Relaxed structures from a DFT study of a free-standing (001) film of 6 cation layers cut from monoclinic (P21/c) ZrO2; with 1 × (O added as a peroxide) on each face per 27 Å² cell

They can include metastable forms, forms that only their symmetry keeps from distorting, and reference structures, such as a clean host or a free molecule. Many lattices were held, and may come from another functional. Learned potentials proposed many of the starting structures, and made any amorphous part.

A film (26 O and 12 Zr atoms), relaxed in r2SCAN+rVV10:
38
Lattice="5.1297 0 0 0 5.2336 0 0 0 29.4" pbc="T T F"
O 4.678 0.982 6.982
O 3.629 2.046 6.991
O 1.411 4.124 7.408
Zr 2.87 0.213 7.951
Zr 0.164 2.764 8.232
O 1.626 1.473 8.813
O 3.727 3.978 9.153
O 4.061 1.293 9.614
O 0.933 3.59 10.093
Zr 2.57 2.393 10.568
Zr 4.846 5.018 10.893
O 1.324 1.001 11.372
O 3.284 3.92 11.867
O 3.7 1.348 12.225
O 0.522 4.246 12.76
Zr 2.158 0.227 13.19
Zr 4.418 2.846 13.567
O 0.918 1.632 13.988
O 2.862 3.95 14.536
O 3.29 1.285 14.865
O 0.104 3.603 15.413
Zr 1.735 2.39 15.834
Zr 3.994 5.007 16.211
O 0.499 0.99 16.641
O 2.451 3.888 17.176
O 2.867 1.316 17.535
O 4.827 4.235 18.029
Zr 1.305 0.219 18.509
Zr 3.581 2.844 18.833
O 0.089 1.647 19.308
O 2.091 3.945 19.787
O 2.425 1.26 20.249
O 4.526 3.766 20.587
Zr 0.859 2.475 21.168
Zr 3.283 5.026 21.451
O 4.741 1.115 21.994
O 2.523 3.194 22.41
O 1.474 4.257 22.418

A film (26 O and 12 Zr atoms), relaxed in r2SCAN+rVV10:
38
Lattice="5.1297 0 0 0 5.2336 0 0 0 29.4" pbc="T T F"
O 4.094 1.857 7.005
O 0.098 4.669 7.248
O 1.508 4.258 7.267
Zr 3.202 0.372 7.919
Zr 0.15 2.847 8.252
O 1.785 1.582 8.62
O 3.657 3.958 9.259
O 4.184 1.3 9.578
O 0.937 3.583 10.138
Zr 2.595 2.416 10.514
Zr 4.842 5.003 10.928
O 1.374 0.958 11.284
O 3.268 3.893 11.907
O 3.727 1.344 12.18
O 0.493 4.296 12.794
Zr 2.166 0.237 13.155
Zr 4.398 2.846 13.562
O 0.945 1.678 13.926
O 2.845 3.973 14.538
O 3.299 1.297 14.827
O 0.074 3.577 15.42
Zr 1.731 2.4 15.804
Zr 3.98 5.014 16.191
O 0.511 0.971 16.588
O 2.434 3.89 17.162
O 2.867 1.324 17.501
O 4.804 4.26 18.019
Zr 1.298 0.226 18.476
Zr 3.567 2.852 18.811
O 0.091 1.668 19.267
O 2.078 3.959 19.767
O 2.421 1.273 20.217
O 4.51 3.767 20.568
Zr 0.851 2.485 21.14
Zr 3.271 5.034 21.425
O 4.735 1.12 21.959
O 2.511 3.201 22.386
O 1.463 4.265 22.395

A film (26 O and 12 Zr atoms), relaxed in r2SCAN+rVV10:
38
Lattice="5.1297 0 0 0 5.2336 0 0 0 29.3" pbc="T T F"
O 4.122 1.84 6.976
O 1.531 4.243 7.249
O 0.121 4.65 7.217
Zr 3.23 0.355 7.889
Zr 0.175 2.83 8.227
O 1.814 1.57 8.588
O 3.68 3.941 9.233
O 4.213 1.28 9.546
O 0.954 3.555 10.124
Zr 2.624 2.399 10.485
Zr 4.867 4.989 10.904
O 1.41 0.928 11.245
O 3.288 3.878 11.885
O 3.757 1.335 12.143
O 0.501 4.304 12.789
Zr 2.194 0.224 13.124
Zr 4.42 2.828 13.539
O 0.988 1.694 13.872
O 2.856 3.953 14.522
O 3.33 1.267 14.778
O 0.068 3.527 15.428
Zr 1.765 2.392 15.761
Zr 3.992 4.997 16.177
O 0.555 0.917 16.511
O 2.429 3.885 17.157
O 2.898 1.341 17.415
O 4.778 4.291 18.054
Zr 1.32 0.231 18.396
Zr 3.563 2.82 18.815
O 0.102 1.664 19.177
O 1.974 3.938 19.754
O 2.506 1.277 20.067
O 4.373 3.648 20.712
Zr 0.882 2.388 21.073
Zr 2.957 4.862 21.411
O 0.935 0.568 22.083
O 4.655 0.976 22.052
O 2.064 3.378 22.324
